Relaxed crystal structures

SrO (Pm-3m), relaxed in r2SCAN:
{"group": "Pm-3m", "cell": {"a": 3.103}, "sites": [["Sr", "1a", 0, 0, 0], ["O", "1b", 0.5, 0.5, 0.5]]}

SrO (P63/mmc), relaxed in r2SCAN:
{"group": "P6_3/mmc", "cell": {"a": 3.547, "c": 6.209}, "sites": [["O", "2a", 0, 0, 0], ["Sr", "2c", "1/3", "2/3", 0.25]]}

SrO (P63/mmc), relaxed in r2SCAN:
{"group": "P6_3/mmc", "cell": {"a": 3.622, "c": 24.13}, "sites": [["Sr", "2a", 0, 0, 0], ["Sr", "4f", "1/3", "2/3", 0.8759], ["Sr", "2c", "1/3", "2/3", 0.25], ["O", "4f", "1/3", "2/3", 0.062], ["O", "4e", 0, 0, 0.186]]}

AlO (P63/mmc), relaxed in r2SCAN:
{"group": "P6_3/mmc", "cell": {"a": 2.951, "c": 13.107}, "sites": [["Al", "4f", "1/3", "2/3", 0.1502], ["O", "4f", "1/3", "2/3", 0.6014]]}

SrAl4O6 (P-31c), relaxed in r2SCAN:
{"group": "P-31c", "cell": {"a": 4.899, "c": 12.347}, "sites": [["Sr", "2c", "1/3", "2/3", 0.25], ["Al", "4f", "1/3", "2/3", 0.9919], ["Al", "4e", 0, 0, 0.132], ["O", "12i", 0.343, -0.0073, 0.0857]]}
